Relaxed structures: NiV on amorphous Al2O3

The learned potential PET-MAD made the oxide and the electrode by melting and quenching. DFT then relaxed the atoms toward forces of 0.1 eV/Å.

A periodic stack of oxide and electrode (Al58Ni49O87V49), relaxed in r2SCAN:
243
Lattice="10.5 0 0 0 10.5 0 0 0 26.2855" pbc="T T T"
O 9.826 10.079 0.019
O 7.334 8.351 0.085
Al 9.676 3.247 0.388
O 6.73 5.714 0.623
O 1.651 5.923 0.615
Al 10.49 6.255 0.71
O 0.961 3.11 1.089
O 4.159 1.502 1.208
O 8.826 1.833 1.171
O 3.807 4.47 1.267
O 2.504 9.505 1.317
Al 7.039 1.676 1.437
O 6.253 3.309 1.411
O 9.623 4.828 1.375
O 6.393 0.024 1.474
Al 9.657 0.31 1.631
Al 4.646 10.213 1.638
Al 7.031 8.879 1.787
O 0.035 7.677 1.867
Al 4.615 3.065 2.026
Al 2.537 5.451 2.003
O 5.227 8.475 2.014
O 0.634 0.923 2.312
Al 1.642 8.272 2.333
Al 6.754 5.787 2.406
O 8.691 9.539 2.464
O 2.845 7.076 2.736
O 7.576 7.349 2.663
Al 1.057 2.761 2.84
Al 2.201 0.289 2.921
Al 9.354 4.608 3.125
Al 9.213 7.832 3.158
O 7.183 1.729 3.271
O 7.637 4.521 3.275
O 5.263 5.91 3.341
Al 4.487 7.488 3.299
O 3.956 10.444 3.262
O 1.839 4.555 3.363
O 2.345 1.906 3.699
O 5.034 3.251 3.714
O 1.374 9.378 3.729
O 10.115 3.182 3.822
O 9.717 6.137 3.803
Al 6.848 3.257 4.279
Al 7.738 0.835 4.691
Al 4.662 4.638 4.8
O 4.576 8.412 4.825
O 9.513 0.521 4.856
O 9.637 8.269 4.881
Al 4.651 10.196 4.872
Al 2.122 5.045 5.113
Al 0.16 9.676 5.06
O 3.592 6.063 5.249
O 6.3 0.073 5.291
Al 9.813 2.25 5.439
Al 2.575 2.088 5.464
O 8.032 2.469 5.461
Al 9.838 6.593 5.503
O 3.214 3.709 5.578
O 6.21 4.403 5.583
O 3.369 0.514 5.847
O 0.906 5.941 5.952
O 0.941 2.253 6.066
Al 4.318 7.344 6.231
O 8.618 5.834 6.485
O 1.017 9.743 6.562
Al 6.924 5.338 6.916
O 5.755 6.715 6.977
Al 2.671 10.084 7.3
Ni 6.25 10.497 7.347
O 3.441 8.39 7.378
Ni 1.395 6.024 7.86
Ni 0.236 2.133 8.064
Ni 8.369 2.19 8.23
V 9.593 5.537 8.243
V 0.009 9.856 8.261
Ni 8.248 9.506 8.366
Ni 4.299 0.988 8.693
Ni 6.02 2.687 8.659
V 4.983 8.919 8.651
Ni 5.087 5.793 8.755
V 1.629 3.866 8.952
Ni 7.451 4.54 9.057
Ni 1.802 0.557 9.241
Ni 10.237 7.78 9.195
V 7.099 7.389 9.272
V 2.297 7.831 9.26
V 6.913 0.505 9.441
Ni 3.983 3.575 9.403
V 9.668 3.686 9.721
V 9.713 0.961 9.923
Ni 0.772 5.85 10.163
V 3.812 9.851 10.35
Ni 7.547 2.604 10.519
V 3.145 5.596 10.463
V 8.704 6.249 10.46
Ni 4.676 7.428 10.567
Ni 2.935 1.866 10.662
V 5.855 4.953 10.698
V 8.671 9.032 10.679
V 5.212 1.866 10.774
V 0.98 9.539 10.783
Ni 6.167 9.343 10.95
V 1.4 3.485 11.29
Ni 7.651 0.653 11.804
Ni 4.161 3.815 11.834
Ni 8.036 4.468 11.828
V 6.722 7.14 11.805
V 2.325 7.505 11.825
Ni 10.355 7.625 11.758
Ni 9.505 2.593 11.993
Ni 0.988 1.205 12.129
V 10.376 5.073 12.223
Ni 2.946 10.375 12.378
V 9.63 10.29 12.59
Ni 4.392 6.132 12.741
V 5.46 0.256 12.866
V 6.348 2.5 12.928
V 4.573 8.546 12.943
V 3.223 2.101 13.1
Ni 7.425 9.105 13.124
V 8.569 6.487 13.336
V 2.416 4.945 13.396
V 6.411 4.974 13.376
V 1.459 9.091 13.629
Ni 0.78 3.28 13.734
Ni 0.902 6.664 13.735
Ni 9.699 8.407 13.897
Ni 9.793 1.505 14.1
V 8.696 3.654 14.162
Ni 4.524 3.92 14.23
Ni 6.149 7.293 14.255
Ni 3.045 7.41 14.53
V 7.472 0.793 14.629
V 1.565 0.915 14.561
Ni 3.58 9.927 14.724
V 4.665 1.513 14.968
V 9.906 5.405 15.09
Ni 5.972 9.529 15.152
Ni 2.614 3.058 15.364
Ni 7.447 5.635 15.424
V 8.088 8.233 15.542
V 6.611 3.242 15.624
V 4.969 5.745 15.601
V 9.938 10.141 15.585
V 0.357 7.571 15.94
V 2.45 5.409 16.036
V 0.385 3.038 16.138
Ni 8.791 1.927 16.248
V 4.211 8.316 16.395
V 1.722 9.468 16.361
V 4.588 3.424 16.837
Ni 6.342 7.407 16.83
V 5.406 0.65 16.879
V 2.856 1.128 16.916
Ni 8.727 4.176 16.89
V 7.896 10.337 16.96
Ni 8.824 6.542 17.182
Ni 0.411 0.853 17.266
Ni 0.468 5.303 17.265
Ni 2.19 7.329 17.365
Ni 2.215 3.351 17.7
Ni 4.277 6.143 17.678
Ni 7.09 2.511 17.777
V 6.649 5.101 17.8
V 9.612 8.716 17.817
Ni 3.466 9.578 18.132
Ni 4.292 1.983 18.652
Al 9.475 4.618 19.077
Al 2.227 5.49 19.13
O 6.431 5.239 19.518
Al 6.388 1.237 19.637
O 2.361 3.727 19.554
O 7.937 1.966 19.75
O 9.349 8.38 19.824
O 3.475 8.925 19.913
O 3.709 6.123 19.964
O 6.495 9.98 20.034
O 10.223 3.376 20.12
O 1.292 6.723 20.176
O 0.492 1.107 20.503
O 5.049 1.855 20.565
Al 5.339 6.048 20.59
Al 8.029 9.266 20.611
Al 1.42 2.76 20.684
O 9.349 5.587 20.661
Al 4.963 9.337 20.707
Al 9.319 1.731 20.797
Al 10.195 7.123 20.799
Al 2.667 7.63 20.875
O 5.55 7.727 21.097
O 8.715 0.13 21.539
Al 1.401 0.231 21.723
O 1.596 8.95 21.73
O 2.473 1.643 21.764
Al 10.044 4.335 21.8
O 1.336 4.184 21.976
Al 4.188 1.758 22.095
O 4.419 10.263 22.12
O 7.706 8.432 22.157
O 9.511 2.694 22.304
O 5.929 5.633 22.276
O 3.046 6.712 22.411
O 4.129 3.677 22.503
O 10.311 7.235 22.636
Al 2.777 4.893 22.68
Al 6.341 7.378 22.721
Al 8.279 9.948 23.115
Al 5.705 4.145 23.189
O 0.615 0.041 23.334
O 7.049 3.001 23.331
Al 0.705 8.694 23.3
O 9.359 4.873 23.413
O 4.884 1.461 23.816
O 4.999 8.143 23.758
Al 4.958 9.952 23.776
O 6.699 10.227 23.847
Al 8.852 3.151 23.883
Al 9.121 6.541 23.872
O 9.385 8.966 24.107
O 8.654 1.141 24.22
Al 6.814 1.463 24.216
O 7.329 6.796 24.204
Al 3.454 7.141 24.182
O 2.808 5.387 24.386
O 2.094 8.438 24.602
Al 10.334 0.714 24.815
O 5.452 4.362 24.965
O 0.022 2.602 25.112
O 3.254 2.971 25.488
O 4.17 10.246 25.511
O 1.567 0.716 25.633
Al 4.485 1.635 25.618
O 8.329 3.713 25.587
O 9.69 6.947 25.596
Al 3.838 4.833 25.704
O 4.486 6.664 25.693
Al 6.28 6.979 25.693
Al 8.982 8.61 25.765
Al 2.477 9.739 25.796
O 6.305 1.827 25.863
Al 1.654 2.452 25.891
Al 6.715 4.051 26.157

A periodic stack of oxide and electrode (Al58Ni49O87V49), relaxed in r2SCAN:
243
Lattice="10.5 0 0 0 10.5 0 0 0 27.021" pbc="T T T"
Al 2.89 5.87 0.19
O 6.246 3.275 0.284
O 9.046 4.53 0.352
Al 0.388 0.451 0.499
O 6.289 5.76 0.499
O 4.077 1.265 0.613
Al 5.865 1.581 0.554
O 3.539 4.114 0.563
O 1.778 9.792 0.846
Al 3.618 10.024 0.77
Al 2.875 2.538 0.89
O 1.177 5.918 1.036
Al 7.37 4.469 1.089
Al 5.737 7.446 1.101
Al 1.143 7.858 1.093
O 9.818 8.077 1.269
O 4.026 6.731 1.438
Al 10.191 5.174 1.571
O 5.014 9.311 1.623
O 10.282 1.076 2.042
O 6.302 1.214 2.223
O 8.941 6.025 2.493
O 2.346 2.416 2.566
O 6.699 7.547 2.574
O 8.193 9.625 2.59
Al 6.396 9.939 2.698
O 7.386 3.941 2.761
O 0.223 4.025 2.79
Al 8.543 7.823 2.769
O 1.86 7.859 2.804
Al 0.622 2.323 3.035
Al 3.285 6.707 3.058
Al 9.338 0.308 3.459
O 2.67 5.134 3.546
Al 6.643 2.493 3.566
Al 3.128 3.457 3.847
Al 8.095 5.259 3.935
O 8.008 1.349 4.098
O 4.686 2.595 4.062
Al 1.071 8.292 4.342
O 6.069 9.407 4.329
Al 0.808 4.895 4.386
O 4.317 7.326 4.375
Al 6.228 7.5 4.408
O 10.149 9.364 4.376
O 0.161 1.424 4.464
O 8.271 7.261 4.506
O 6.418 5.661 4.643
O 9.524 4.7 4.936
O 1.671 3.388 5.019
O 0.892 6.628 5.001
O 6.986 3.202 5.275
O 2.166 8.973 5.544
Al 7.737 1.632 5.868
Al 1.156 1.806 5.917
Al 4.579 2.163 5.855
Al 3.614 7.947 5.867
O 2.948 1.304 6.044
Al 6.264 4.606 6.081
Al 6.19 9.731 6.094
Al 9.74 9.652 6.191
O 5.948 1.072 6.272
O 4.617 3.901 6.286
Al 8.176 7.169 6.325
O 6.592 7.945 6.302
O 8.111 10.336 6.263
O 4.425 9.353 6.55
Al 9.278 4.372 6.684
O 9.79 7.926 6.743
O 0.543 0.238 6.797
O 9.031 2.581 6.767
O 7.838 5.452 6.847
Al 0.861 6.837 6.875
O 2.747 6.822 6.929
Al 2.811 10.189 6.928
O 0.215 5.231 7.315
Ni 4.442 4.076 8.169
Ni 5.83 1.711 8.442
Ni 2.99 2.18 8.452
V 9.19 1.99 8.597
V 0.395 0.146 8.832
V 3.094 6.411 8.757
Ni 6.692 3.971 9.047
Ni 0.747 2.693 9.079
V 0.955 5.16 9.17
Ni 3.87 0.201 9.251
Ni 6.582 8.398 9.271
V 2.255 9.185 9.623
V 8.305 10.396 9.68
V 7.259 6.195 9.915
Ni 4.914 5.394 10.021
Ni 8.936 3.738 10.133
V 2.787 4.071 10.058
Ni 0.965 7.433 10.053
V 9.074 8.274 10.244
V 4.757 2.773 10.279
Ni 5.861 0.2 10.373
V 2.01 1.246 10.45
V 7.26 2.094 10.444
Ni 9.679 5.936 10.448
Ni 4.395 8.39 10.365
V 9.865 1.555 11.127
Ni 0.603 3.566 11.225
V 3.036 6.61 11.278
V 10.48 9.724 11.412
Ni 6.853 4.312 11.479
V 6.619 8.748 11.51
V 4.037 0.063 11.885
Ni 5.672 6.482 11.915
Ni 2.186 8.864 11.931
Ni 8.014 6.697 12.025
Ni 2.806 2.64 12.191
V 7.665 0.317 12.288
Ni 4.334 4.454 12.281
V 0.048 7.218 12.409
V 5.562 2.228 12.514
V 9.402 4.766 12.472
V 1.668 5.109 12.477
Ni 1.603 0.677 12.786
Ni 4.39 8.26 12.854
V 8.272 2.487 13.025
Ni 8.777 8.766 13.089
Ni 9.872 0.602 13.485
V 6.783 4.929 13.693
Ni 5.53 10.252 13.685
V 0.687 2.759 13.819
V 2.465 7.188 13.865
V 6.504 7.922 13.922
Ni 0.609 8.952 13.957
Ni 4.53 6.086 14.075
V 2.975 9.788 14.137
V 3.519 1.78 14.273
Ni 8.597 6.574 14.3
Ni 2.641 4.25 14.378
V 6.588 1.673 14.586
Ni 4.951 3.757 14.736
Ni 9.17 4.242 14.654
V 0.418 6.146 14.719
V 8.26 10.266 14.986
Ni 1.139 0.575 15.277
V 9.531 2.204 15.601
V 4.43 8.096 15.673
V 6.039 6.045 15.95
V 9.828 8.412 15.891
Ni 7.566 7.944 15.966
Ni 6.095 9.906 16.035
V 7.047 3.786 16.118
Ni 0.606 4.205 16.137
V 2.776 5.754 16.125
V 1.956 8.479 16.107
V 2.172 2.451 16.322
V 3.746 0.15 16.361
Ni 5.154 1.985 16.399
V 8.712 5.577 16.516
V 7.66 1.435 17.012
Ni 9.969 0.375 17.168
V 4.519 4.13 17.206
V 0.477 6.453 17.304
Ni 1.853 0.129 17.648
V 7.981 9.629 17.637
Ni 4.435 6.407 17.721
Ni 6.12 8.05 17.779
Ni 3.925 9.007 17.958
Ni 5.654 0.359 18.126
V 0.535 2.446 18.058
Ni 8.215 3.538 18.102
Ni 8.662 7.288 18.071
Ni 0.216 8.731 18.079
Ni 3.461 2.053 18.227
Ni 6.706 5.581 18.237
Ni 2.33 7.306 18.23
V 2.116 4.489 18.404
Ni 10.127 4.752 18.451
V 5.859 2.708 18.692
Al 10.099 0.315 19.616
O 3.323 8.17 19.784
O 0.272 1.963 19.978
O 6.62 6.537 20.143
O 0.422 9.221 20.159
O 2.076 4.752 20.256
Al 4.864 7.329 20.292
O 5.924 2.99 20.558
Al 0.518 5.753 20.619
Al 6.061 4.804 20.656
Al 1.965 8.667 20.775
O 8.975 10.441 20.941
O 4.497 5.584 20.962
O 9.566 6.856 21.014
Al 9.496 8.739 21.34
Al 7.87 6.61 21.388
O 1.618 7.055 21.475
Al 0.576 2.666 21.578
Al 3.275 4.363 21.558
O 5.087 8.565 21.655
O 6.75 0.427 21.861
O 2.297 2.806 21.94
O 0.091 4.409 22.01
Al 5.815 1.927 22.119
O 7.167 5.144 22.122
O 7.847 8.216 22.084
O 2.332 9.797 22.122
Al 8.435 0.94 22.493
Al 6.554 9.306 22.478
O 10.287 1.417 22.62
O 4.593 3.384 22.68
O 4.405 0.822 22.788
Al 4.029 9.482 22.836
O 7.369 2.522 22.95
O 10.345 9.032 22.852
O 2.969 5.264 23.124
Al 2.202 6.809 23.1
Al 3.272 2.073 23.234
Al 0.938 10.441 23.244
Al 7.237 4.15 23.606
Al 10.434 4.944 23.687
O 3.202 8.071 23.833
O 0.638 6.556 23.95
O 8.294 0.037 24.025
O 5.628 9.286 24.004
O 1.891 1.201 24.097
Al 4.152 4.51 24.232
O 8.776 4.69 24.352
Al 10.366 8.154 24.382
O 3.276 3.055 24.832
O 5.896 4.401 24.788
O 1.118 9.364 24.892
O 0.531 3.864 25.04
Al 1.654 2.504 25.25
Al 2.638 8.632 25.416
O 9.187 7.726 25.504
Al 8.283 0.702 25.603
O 3.943 5.615 25.732
Al 5.826 9.478 25.723
Al 9.376 3.81 25.79
O 8.88 2.236 25.924
O 4.053 9.441 26.154
O 6.56 0.54 26.288
Al 5.241 4.628 26.558
O 2.174 7.501 26.648
O 9.391 10.264 26.727
O 1.434 1.915 26.93
O 6.826 8.421 26.861
Al 8.73 8.576 26.896

A periodic stack of oxide and electrode (Al58Ni49O87V49), relaxed in r2SCAN:
243
Lattice="10.5 0 0 0 10.5 0 0 0 26.9482" pbc="T T T"
O 5.013 2.322 0.074
O 7.227 3.966 0.24
O 0.14 7.286 0.174
Al 6.173 8.553 0.314
O 6.24 10.264 0.359
Al 5.53 4.012 0.479
O 0.778 1.602 0.683
O 7.926 8.098 0.688
Al 1.002 3.379 0.879
Al 2.808 5.351 0.877
Al 6.057 1.243 1.16
O 4.729 8.174 1.218
O 0.873 9.525 1.323
Al 8.274 3.463 1.526
O 2.631 3.68 1.607
O 10.026 3.875 1.738
O 7.735 1.709 1.768
O 2.073 6.527 1.988
Al 0.74 7.779 1.972
Al 1.055 0.592 2.186
O 5.226 4.144 2.263
Al 8.11 7.757 2.404
O 5.036 1.485 2.624
O 9.656 6.911 2.623
Al 3.81 2.934 2.724
O 7.966 4.607 2.839
O 6.551 6.991 2.798
O 2.586 1.081 2.854
Al 4.897 7.82 2.891
Al 8.434 0.595 3.011
O 10.172 0.78 3.229
Al 6.348 5.216 3.156
Al 9.799 5.128 3.265
O 7.92 9.323 3.266
Al 4.02 0.404 3.607
O 4.068 6.527 3.737
O 1.29 8.027 3.849
O 1.052 4.941 3.892
Al 2.207 6.386 3.858
O 4.595 9.244 3.975
O 3.398 3.52 4.351
O 8.114 1.284 4.558
O 6.178 5.438 4.881
O 9.225 5.238 4.968
Al 7.945 9.061 5.147
O 4.034 1.046 5.234
Al 9.976 1.003 5.217
O 0 2.775 5.341
Al 1.618 3.768 5.254
Al 0.703 8.964 5.29
O 9.567 9.62 5.301
O 1.198 0.195 5.503
Al 4.522 6.023 5.525
O 2.68 5.994 5.612
Al 7.717 5.812 5.671
Al 4.236 2.824 5.814
O 6.547 9.987 5.825
O 7.91 7.504 5.895
Al 4.874 9.249 5.853
Al 7.2 1.171 6.062
O 6.006 2.471 6.124
Al 9.635 4.051 6.292
Al 2.615 0.747 6.39
O 4.935 7.542 6.412
O 2.515 2.613 6.492
O 4.659 4.535 6.689
O 0.774 4.73 6.75
O 0.945 7.931 6.692
O 7.859 4.378 6.77
O 3.466 9.687 6.81
O 8.85 1.188 6.859
Al 1.679 6.333 7.039
Al 6.286 3.693 7.442
Ni 8.475 7.642 7.94
V 4.721 7.699 8.454
Ni 2.147 2.402 8.594
V 4.269 5.206 8.583
V 0.993 8.481 8.625
Ni 3.049 10.364 8.601
V 8.844 0.999 8.692
Ni 8.433 4.824 8.7
V 0.907 4.277 8.76
Ni 6.974 9.294 8.911
Ni 4.558 2.568 8.981
Ni 6.896 2.037 9.273
Ni 2.249 6.347 9.341
V 6.898 6.833 9.539
V 5.199 0.071 9.573
V 9.873 6.651 9.551
V 0.985 0.273 9.78
V 6.168 4.225 9.985
V 9.058 9.097 10.035
V 9.336 3.21 10.05
Ni 3.223 8.585 10.314
Ni 3.096 1.295 10.437
V 3.329 3.975 10.581
V 4.814 6.39 10.704
Ni 0.628 5.128 10.883
V 7.087 0.38 10.961
V 0.733 8.097 10.999
Ni 9.626 0.776 11.083
V 1.112 2.641 11.074
Ni 5.298 2.122 11.21
Ni 6.293 8.608 11.169
V 8.277 5.241 11.265
Ni 7.707 2.6 11.625
V 2.523 6.547 11.735
Ni 8.605 7.581 11.76
V 4.337 10.303 11.841
V 1.588 0.279 12.243
Ni 5.956 4.266 12.262
Ni 4.325 8.02 12.44
Ni 3.277 2.346 12.584
V 9.869 3.78 12.671
Ni 8.057 9.97 12.741
Ni 1.809 4.438 12.797
V 6.471 6.81 12.83
V 0.077 6.537 12.903
Ni 10.275 9.314 12.88
V 4.047 5.225 13.145
Ni 2.103 8.582 13.1
V 9.627 1.311 13.334
V 5.722 1.362 13.408
Ni 8.487 5.819 13.739
V 7.666 3.39 13.801
Ni 1.163 2.406 13.851
V 6.142 9.268 13.927
Ni 8.442 8.109 14.197
V 3.818 10.011 14.192
Ni 4.854 3.275 14.305
Ni 2.234 6.372 14.275
Ni 6.062 5.212 14.602
Ni 4.608 7.254 14.555
Ni 7.613 0.894 14.709
V 1.262 0.067 14.83
Ni 0.401 7.962 14.767
Ni 3.247 1.695 14.926
V 0.349 4.844 14.905
Ni 2.742 4.151 15.059
V 9.493 9.965 15.363
V 9.515 2.479 15.538
V 2.605 8.296 15.624
V 6.754 7.117 15.732
V 8.185 4.828 15.766
Ni 5.383 0.643 15.906
Ni 6.61 2.805 15.86
V 1.448 2.613 16.315
V 4.021 5.809 16.295
V 9.386 7.197 16.324
V 7.207 9.277 16.325
Ni 4.785 8.804 16.412
Ni 1.297 6.439 16.609
V 4.225 2.942 16.701
V 2.933 0.128 16.846
Ni 0.902 8.873 17.043
V 7.862 1.01 17.107
Ni 6.018 4.849 17.12
Ni 0.174 0.65 17.189
Ni 10.178 4.669 17.246
Ni 8.034 3.429 17.588
Ni 3.198 7.446 17.736
Ni 9.158 9.261 17.712
V 2.242 4.574 17.762
V 8.064 6.04 17.963
Ni 5.947 2.228 18.146
Ni 5.923 10.226 18.125
V 5.657 7.31 18.166
Ni 2.139 1.853 18.295
V 10.052 2.581 18.252
Ni 10.255 7.012 18.481
V 7.489 8.458 19.049
Al 7.948 3.595 19.847
O 2.417 4.719 19.825
O 4.338 7.46 19.777
Al 2.849 6.432 20.047
O 9.526 2.733 20.108
O 6.113 9.776 20.122
O 6.504 2.479 20.417
O 1.426 7.448 20.429
Al 9.092 6.556 20.589
O 1.493 1.985 20.71
O 3.189 9.919 20.748
Al 4.705 8.893 20.755
Al 6.768 0.745 20.903
Al 1.576 9.107 20.907
O 0.217 10.211 20.944
O 8.095 5.045 20.991
O 8.363 8.19 20.983
Al 10.235 1.506 21.138
O 3.87 2.48 21.137
Al 2.369 3.509 21.065
O 8.458 0.629 21.337
Al 2.874 1.033 21.396
Al 5.394 3.195 21.7
Al 9.19 9.562 21.662
O 5.47 4.955 21.771
O 3.044 6.294 21.934
O 10.14 6.474 22.138
Al 1.405 6.907 22.438
O 4.966 8.312 22.421
O 5.869 0.532 22.459
Al 7.211 4.939 22.541
Al 4.753 6.406 22.645
O 7.14 3.098 22.719
O 1.518 8.655 22.664
O 10.262 2.278 22.825
O 2.161 3.652 22.874
O 2.161 0.714 22.989
O 6.631 6.416 23.343
O 9.647 9.746 23.384
Al 8.725 2.812 23.498
O 4.914 3.001 23.505
Al 6.137 1.724 23.807
Al 1.437 2.153 23.829
O 8.769 4.6 23.758
Al 9.717 6.069 23.815
Al 5.312 9.595 23.794
Al 0.955 9.956 23.789
Al 3.529 3.925 24.033
O 4.131 5.629 24.245
O 0.916 6.268 24.265
O 7.061 9.22 24.346
O 7.889 1.479 24.434
Al 7.151 7.456 24.613
Al 8.521 10.318 24.655
O 5.042 0.658 24.769
O 0.601 1.003 24.914
O 4.287 8.549 24.925
O 8.863 7.19 24.979
O 2.815 2.666 25.11
O 1.307 9.12 25.339
Al 4.421 6.655 25.706
Al 3.889 1.417 25.896
Al 1.198 6.446 25.995
O 6.111 7.209 26.004
Al 2.943 8.947 25.972
O 9.408 9.879 26.133
O 2.792 7.139 26.367
Al 0.791 0.097 26.471
O 2.884 0.125 26.548
Al 9.283 8.158 26.496
O 1.408 4.831 26.743
O 4.365 5.237 26.912

A periodic stack of oxide and electrode (Al58Ni49O87V49), relaxed in r2SCAN:
243
Lattice="10.5 0 0 0 10.5 0 0 0 27.167" pbc="T T T"
O 4.762 3.242 0.048
Al 3.885 1.72 0.176
O 5.917 7.895 0.389
Al 9.99 10.181 0.39
O 5.287 0.454 0.549
Al 9.47 5.909 0.556
Al 2.284 6.098 0.58
Al 4.793 9.272 0.736
O 1.361 10.145 0.658
Al 6.28 3.693 0.765
O 8.921 4.176 0.77
O 10.006 1.373 0.878
Al 6.972 0.58 1.01
O 7.291 2.298 1.087
O 0.601 5.706 1.111
O 8.343 6.992 1.323
Al 1.374 1.394 1.403
O 2.704 7.69 1.369
Al 6.621 6.78 1.654
Al 9.129 2.646 1.772
O 5.848 5.167 1.763
O 9.837 9.098 1.781
O 3.235 1.715 1.965
O 2.723 5.058 2.148
O 0.589 2.93 2.428
O 4.39 9.336 2.47
O 7.118 9.992 2.453
Al 0.99 4.687 2.572
Al 8.347 8.558 2.625
Al 4.329 5.199 2.867
Al 3.288 8.037 2.986
O 0.983 0.492 3.109
O 6.95 7.531 3.24
Al 0.401 9.344 3.204
O 8.495 2.387 3.362
Al 3.892 2.267 3.506
O 4.472 6.827 3.5
Al 5.662 10.016 3.577
O 5.426 1.279 3.74
O 10.398 5.014 3.846
O 4.654 3.856 3.931
O 1.742 8.293 3.852
Al 0.778 1.972 4.029
O 9.425 8.762 4.09
Al 7.148 1.822 4.3
O 2.381 2.687 4.461
Al 5.945 7.358 4.726
O 5.304 9.002 4.961
O 2.328 5.801 5.131
O 7.678 0.419 5.173
Al 1.551 7.313 5.418
O 0.018 1.494 5.506
O 6.695 2.999 5.512
Al 10.085 5.132 5.541
Al 2.375 4.139 5.635
O 5.893 5.837 5.615
Al 9.166 8.167 5.717
Al 5.34 4.154 5.751
O 10.352 6.875 5.82
O 7.512 7.655 6.024
Al 9.079 0.64 6.128
O 0.714 3.914 6.301
O 8.539 4.924 6.389
O 3.816 3.838 6.548
O 1.756 8.525 6.653
O 9.596 9.536 6.76
Ni 5.099 9.593 6.844
Al 7.76 3.394 6.887
Al 7.121 6.04 7.034
O 8.92 2.121 7.23
Al 0.31 2.39 7.223
O 6.383 4.304 7.538
Ni 3.351 8.054 7.725
O 0.955 0.715 7.764
V 7.018 8.681 7.804
Al 0.664 9.371 7.814
Ni 3.356 4.427 8.377
Ni 3.091 10.475 8.468
Ni 5.529 0.739 8.627
V 4.818 9.091 9.201
Ni 9.308 2.588 9.382
V 5.849 4.363 9.379
V 1.634 5.84 9.405
V 4.328 6.504 9.352
Ni 9.318 7.571 9.392
V 0.931 1.132 9.624
Ni 1.246 3.367 9.61
V 6.859 7.303 9.572
Ni 7.433 9.951 9.699
Ni 2.284 8.114 9.788
V 3.67 1.852 9.944
Ni 7.044 1.966 10.116
Ni 9.879 5.054 10.072
Ni 0.361 9.384 10.23
V 3.474 4.175 10.67
Ni 7.659 4.425 10.754
V 5.533 0.216 11.005
V 2.836 10.456 10.969
V 8.964 0.784 11.218
V 0.258 6.904 11.169
Ni 4.249 8.29 11.269
Ni 2.865 6.372 11.431
V 8.942 8.893 11.392
V 9.958 2.941 11.49
V 5.445 6.036 11.485
V 5.577 3.181 11.586
Ni 8.087 6.65 11.557
Ni 1.257 4.654 11.694
Ni 6.601 8.705 11.675
Ni 0.584 0.361 12.1
V 1.915 2.301 12.123
V 1.94 8.598 12.223
Ni 7.769 2.71 12.544
V 4.18 1.641 12.605
Ni 9.501 5.089 12.696
V 6.561 0.741 13.021
V 6.894 4.95 13.037
V 3.588 4.514 13.236
Ni 4.054 7.019 13.41
V 9.574 7.392 13.431
V 4.572 9.4 13.366
Ni 2.57 0.121 13.547
V 1.311 6.368 13.516
Ni 8.392 9.819 13.547
Ni 9.624 1.55 13.663
V 6.623 7.688 13.716
V 0.746 3.768 13.988
V 0.26 9.506 14.071
Ni 5.741 3.073 14.223
Ni 8.694 3.724 14.429
Ni 3.087 2.406 14.584
Ni 2.41 8.322 14.566
Ni 5.419 5.596 14.808
Ni 8.021 5.979 14.812
V 1.067 1.403 14.877
V 4.799 0.649 15.046
V 7.668 1.619 15.082
V 10.364 5.405 15.426
V 2.792 5.999 15.354
Ni 8.641 8.203 15.406
V 6.779 9.65 15.384
Ni 4.596 8.201 15.508
V 9.619 0.056 16.028
V 4.205 3.835 16.02
V 2.428 10.077 16.042
Ni 1.68 3.613 16.216
V 0.47 7.91 16.185
V 9.707 2.722 16.295
V 7.09 4.279 16.33
V 6.45 7.098 16.426
Ni 5.851 2.088 16.577
Ni 4.396 6.006 17.171
V 8.8 6.477 17.226
Ni 1.116 1.194 17.256
V 3.475 1.863 17.273
Ni 1.36 5.811 17.282
V 2.76 8.068 17.259
V 4.979 9.974 17.316
Ni 7.408 0.352 17.369
Ni 9.138 8.939 17.651
V 7.783 2.692 17.863
Ni 6.949 8.591 17.981
Ni 5.474 3.861 18.144
Ni 2.964 4.091 18.115
Ni 0.347 3.154 18.186
V 0.81 9.518 18.161
Ni 9.534 0.901 18.4
Ni 6.504 6.06 18.51
Ni 4.77 7.966 18.471
V 2.964 0.294 18.76
Ni 5.327 1.285 18.751
O 9.07 6.024 19.009
Al 10.078 7.424 19.581
Al 10.089 4.688 19.676
O 0.805 8.758 19.897
O 3.295 4.388 20.03
O 0.725 6.004 20.154
O 0.671 3.176 20.357
Al 5.035 5.264 20.41
O 9.192 0.826 20.548
O 2.53 1.182 20.482
O 6.715 6.282 20.599
O 8.905 8.107 20.783
Al 2.481 2.97 20.879
O 8.787 4.022 20.852
Al 9.695 2.419 21.011
Al 2.283 5.736 21.006
O 3.928 6.438 21.263
Al 9.136 9.794 21.396
Al 1.446 8.918 21.503
Al 3.807 0.587 21.622
Al 7.504 5.015 21.589
O 3.138 9.359 21.558
Al 7.319 7.663 21.665
O 5.906 4.225 21.764
O 3.875 2.37 22.149
O 1.757 7.253 22.13
O 2.083 4.317 22.15
Al 3.903 7.887 22.34
O 7.646 9.484 22.323
O 5.672 8.095 22.383
O 0.16 9.739 22.386
O 9.749 2.383 22.79
O 7.958 6.288 22.835
Al 5.373 2.988 22.945
O 4.691 0.094 23.132
Al 6.136 9.61 23.179
O 6.816 2.158 23.462
Al 1.022 6.539 23.571
Al 2.811 4.106 23.726
O 10.295 5.259 23.684
Al 8.431 1.796 23.884
Al 10.461 3.541 23.929
O 10.355 7.769 24.046
O 3.514 8.258 24.105
O 2.471 5.766 24.213
Al 0.113 9.634 24.244
O 8.886 0.152 24.327
O 4.477 3.856 24.304
Al 8.993 6.613 24.335
O 1.587 2.99 24.434
O 1.591 0.02 24.623
Al 4.035 9.937 24.827
O 5.903 9.39 24.981
O 9.113 3.024 25.073
O 5.172 6.429 25.231
O 7.858 7.838 25.182
Al 3.345 6.852 25.313
Al 2.091 1.512 25.356
O 3.809 1.089 25.554
Al 8.366 9.502 25.583
Al 6.172 7.752 25.7
Al 4.907 4.648 25.891
O 9.147 5.739 25.963
O 10.1 9.329 26.012
Al 8.427 4.146 26.2
O 6.711 4.429 26.344
O 1.812 7.269 26.272
O 3.704 9.127 26.527
O 3.495 5.479 26.642
O 2.053 2.058 27.023
O 8.055 10.242 27.117
Al 2.089 8.741 27.159
